Relaxed surfaces of WO3 (P-1)

Miller indices refer to the conventional cell with roughly a = 7.3 Å, b = 7.5 Å, c = 7.7 Å, alpha = 88.8°, beta = 89.1°, gamma = 89.1°. A slab's termination, or an adsorbate's site, needn't be the most stable one. Unless it was free, the lattice is the bulk crystal's, which may come from another functional.

A (001) slab (48 O and 16 W atoms), relaxed in r2SCAN+rVV10 with the first 28 atoms held:
64
Lattice="7.293 0 0 0.2026 7.372 0 0 0 30.0772" pbc="T T F"
O 0.372 0.691 12.807
O 4.135 4.384 12.807
O 6.284 5.842 12.811
W 5.888 0.259 12.856
O 2.544 2.269 12.855
W 2.304 4.261 12.889
W 2.26 0.559 13.385
O 0.485 3.76 13.446
W 5.951 3.932 13.406
O 2.014 5.975 13.411
O 4.022 0.073 13.484
O 5.562 2.171 13.451
O 6.209 0.067 14.989
O 2.654 3.891 14.988
O 1.923 0.809 15.088
O 5.681 4.358 15.089
O 4.111 0.803 16.594
O 0.557 4.489 16.631
O 2.773 6.077 16.626
W 5.872 0.317 16.692
O 6.321 2.273 16.666
W 2.384 4.317 16.671
W 2.244 0.618 17.221
W 6.031 3.987 17.188
O 5.791 5.979 17.222
O 0.468 0.186 17.27
O 2.051 2.407 17.266
O 4.2 3.865 17.27
O 6.221 7.333 7.236
O 2.477 3.736 7.251
W 5.745 0.188 8.884
O 3.882 0.509 8.863
O 6.017 2.14 8.936
W 2.216 4.063 8.885
O 0.335 4.192 8.89
O 2.477 5.905 8.907
O 5.703 5.761 9.412
O 0.317 0.093 9.462
O 1.961 2.153 9.465
O 4.055 3.782 9.491
W 2.145 0.342 9.615
W 5.897 3.854 9.606
O 5.493 0.55 11.174
O 1.954 4.369 11.177
O 2.489 0.066 11.287
O 6.231 3.619 11.285
O 5.644 0.811 18.79
O 2.105 4.63 18.792
O 2.64 0.326 18.903
O 6.381 3.879 18.9
W 5.987 0.535 20.463
W 2.438 4.394 20.471
O 0.522 0.783 20.615
O 4.281 4.466 20.586
O 6.374 6.096 20.612
O 2.632 2.488 20.665
O 2.318 6.108 21.142
O 4.25 0.367 21.215
W 2.387 0.689 21.193
O 5.858 2.344 21.17
O 0.707 4.057 21.187
W 6.119 4.186 21.192
O 2.114 0.916 22.841
O 5.858 4.513 22.826

A (100) slab (48 O and 16 W atoms), relaxed in r2SCAN+rVV10 with the first 28 atoms held:
64
Lattice="7.3748 0 0 0.2249 7.6204 0 0 0 29.3249" pbc="T T F"
O 4.063 0.189 12.524
O 5.686 2.322 12.531
O 0.494 3.897 12.515
O 2.099 6.17 12.509
W 7.404 1.799 12.782
W 3.702 2.296 12.827
W 3.869 6.134 12.85
W 0.196 5.585 12.903
O 5.788 5.546 13.146
O 7.163 0.105 13.172
O 1.997 1.783 13.178
O 3.582 4.016 13.153
O 4.253 1.788 14.646
O 7.324 2.427 14.658
O 0.677 5.584 14.667
O 3.747 6.223 14.679
O 6.004 6.227 16.147
O 0.613 0.284 16.153
O 2.213 2.464 16.179
O 4.419 3.994 16.172
W 0.43 2.425 16.422
W 4.132 1.876 16.475
W 4.299 5.714 16.498
W 0.597 6.211 16.543
O 3.713 0.201 16.801
O 5.902 1.841 16.816
O 0.131 4.113 16.81
O 2.314 5.688 16.794
O 7.293 2.219 7.097
O 3.609 6.108 7.457
O 2.117 1.911 8.596
O 3.976 3.736 8.736
O 0.204 0.012 8.757
W 0.175 2.13 8.761
O 5.908 5.698 8.757
W 4.02 5.536 9.015
O 5.676 1.889 9.18
O 0.252 3.893 9.183
W 3.814 1.813 9.301
O 3.826 0.056 9.448
W 0.289 5.962 9.369
O 2.072 5.618 9.477
O 0.415 1.696 11.02
O 3.424 2.346 10.96
O 4.222 5.545 11.047
O 7.24 6.246 11.047
O 0.76 1.764 18.278
O 3.779 2.466 18.278
O 0.211 6.315 18.305
O 4.576 5.664 18.365
O 5.928 2.393 19.848
O 3.949 0.334 19.877
W 0.337 2.048 19.956
W 4.186 6.197 20.024
O 0.374 4.117 20.142
O 2.325 6.121 20.145
W 3.98 2.474 20.31
O 0.197 0.378 20.568
O 2.093 2.312 20.568
O 4.025 4.275 20.589
W 0.451 5.88 20.564
O 5.883 6.099 20.728
O 4.392 1.903 21.867
O 0.708 5.791 22.228

A (010) slab (48 O and 16 W atoms), relaxed in r2SCAN+rVV10 with the first 28 atoms held:
64
Lattice="7.293 0 0 -0.2098 7.6208 0 0 0 29.5938" pbc="T T F"
O 3.805 1.353 12.631
O 0.041 5.186 12.635
O 5.782 7.469 12.582
O 2.241 3.555 12.71
W 5.671 1.975 12.835
W 5.445 5.759 12.783
W 2.043 1.437 13.12
W 1.817 5.222 13.068
O 5.247 3.642 13.193
O 0.155 2.011 13.268
O 3.684 5.844 13.272
O 1.496 7.349 13.321
O 5.345 1.325 14.729
O 5.894 5.73 14.739
O 2.327 1.918 14.845
O 1.625 5.125 14.855
O 0.268 1.284 16.317
O 5.973 3.452 16.257
O 3.773 5.08 16.312
W 5.604 5.158 16.437
O 2.227 7.36 16.404
W 5.734 1.319 16.49
W 2.087 1.827 16.835
W 1.957 5.666 16.781
O 5.255 7.245 16.868
O 3.918 1.905 16.96
O 1.718 3.533 17.014
O 0.13 5.7 16.955
O 5.646 5.656 7.157
O 2.443 2.021 7.623
O 0 1.867 8.707
O 5.307 3.494 8.737
W 5.413 5.333 8.795
O 3.493 5.587 8.782
O 1.577 7.467 9.055
W 1.815 1.969 9.217
O 5.429 7.457 9.181
O -0.042 5.415 9.3
W 5.527 1.611 9.35
W 1.8 5.768 9.516
O 1.828 3.762 9.576
O 3.765 1.642 9.678
O 6.06 2.045 11.014
O 5.182 5.327 11.052
O 1.637 1.511 11.208
O 2.163 5.982 11.211
O 6.026 1.804 18.392
O 5.344 5.045 18.419
O 1.63 1.1 18.523
O 2.301 5.631 18.536
O 3.897 1.603 19.876
O 5.843 7.28 19.953
W 5.691 5.525 20.071
W 2.155 1.373 20.224
W 5.849 1.8 20.377
O 0.251 5.326 20.38
O 2.261 3.404 20.488
O 5.697 3.59 20.645
O 0.407 1.748 20.791
W 2.099 5.187 20.837
O 4.005 5.549 20.832
O 2.004 7.341 20.849
O 5.311 1.201 21.895
O 1.911 5.148 22.509

A (001) slab (72 O and 24 W atoms), relaxed in r2SCAN+rVV10 with the first 36 atoms held:
96
Lattice="7.293 0 0 0.2026 7.372 0 0 0 37.6949" pbc="T T F"
O 6.209 0.067 14.989
O 2.654 3.891 14.988
O 1.923 0.809 15.088
O 5.681 4.358 15.089
O 4.111 0.803 16.594
O 0.557 4.489 16.631
O 2.773 6.077 16.626
W 5.872 0.317 16.692
O 6.321 2.273 16.666
W 2.384 4.317 16.671
W 2.244 0.618 17.221
W 6.031 3.987 17.188
O 5.791 5.979 17.222
O 0.468 0.186 17.27
O 2.051 2.407 17.266
O 4.2 3.865 17.27
O 5.674 0.788 18.797
O 2.145 4.611 18.796
O 2.668 0.308 18.898
O 6.4 3.857 18.899
O 0.582 0.91 20.425
O 4.345 4.603 20.425
O 6.493 6.061 20.429
W 6.098 0.478 20.474
O 2.754 2.489 20.473
W 2.514 4.481 20.506
W 2.47 0.778 21.003
W 6.161 4.151 21.024
O 2.224 6.194 21.029
O 4.232 0.292 21.101
O 5.772 2.391 21.069
O 0.695 3.979 21.064
O 6.419 0.287 22.607
O 2.863 4.11 22.605
O 2.133 1.029 22.706
O 5.891 4.577 22.707
O 2.497 3.753 7.186
O 6.242 7.344 7.18
W 5.766 0.191 8.828
O 3.906 0.502 8.823
W 2.241 4.056 8.825
O 0.36 4.186 8.849
O 6.039 2.139 8.906
O 2.497 5.902 8.878
O 0.336 0.096 9.42
O 1.989 2.152 9.399
O 4.077 3.785 9.438
O 5.732 5.763 9.361
W 2.164 0.338 9.577
W 5.92 3.858 9.572
O 5.508 0.548 11.127
O 1.969 4.353 11.128
O 2.497 0.089 11.252
O 6.242 3.636 11.253
W 5.884 0.267 12.806
O 0.386 0.676 12.787
O 2.531 2.26 12.847
W 2.312 4.235 12.831
O 4.152 4.363 12.777
O 6.272 5.839 12.796
O 4.027 0.096 13.448
W 2.246 0.543 13.396
O 5.589 2.178 13.414
O 0.49 3.785 13.42
W 5.953 3.949 13.413
O 2.047 5.972 13.361
O 4.315 1 24.247
W 6.096 0.553 24.299
O 6.498 2.496 24.334
W 2.592 4.519 24.281
O 0.762 4.683 24.274
O 2.956 6.29 24.281
O 6.014 6.208 24.848
O 0.663 0.42 24.908
W 2.459 0.829 24.889
O 2.273 2.629 24.899
O 4.393 4.105 24.918
W 6.233 4.233 24.864
O 5.845 1.007 26.442
O 2.303 4.831 26.442
O 2.834 0.548 26.568
O 6.576 4.115 26.567
W 6.178 0.758 28.118
W 2.625 4.609 28.123
O 0.713 1 28.275
O 2.813 2.705 28.334
O 4.468 4.683 28.256
O 6.556 6.316 28.296
O 6.048 2.566 28.817
O 0.892 4.282 28.846
O 2.506 6.329 28.789
O 4.436 0.594 28.872
W 2.576 0.905 28.867
W 6.304 4.412 28.87
O 2.303 1.124 30.515
O 6.048 4.715 30.508
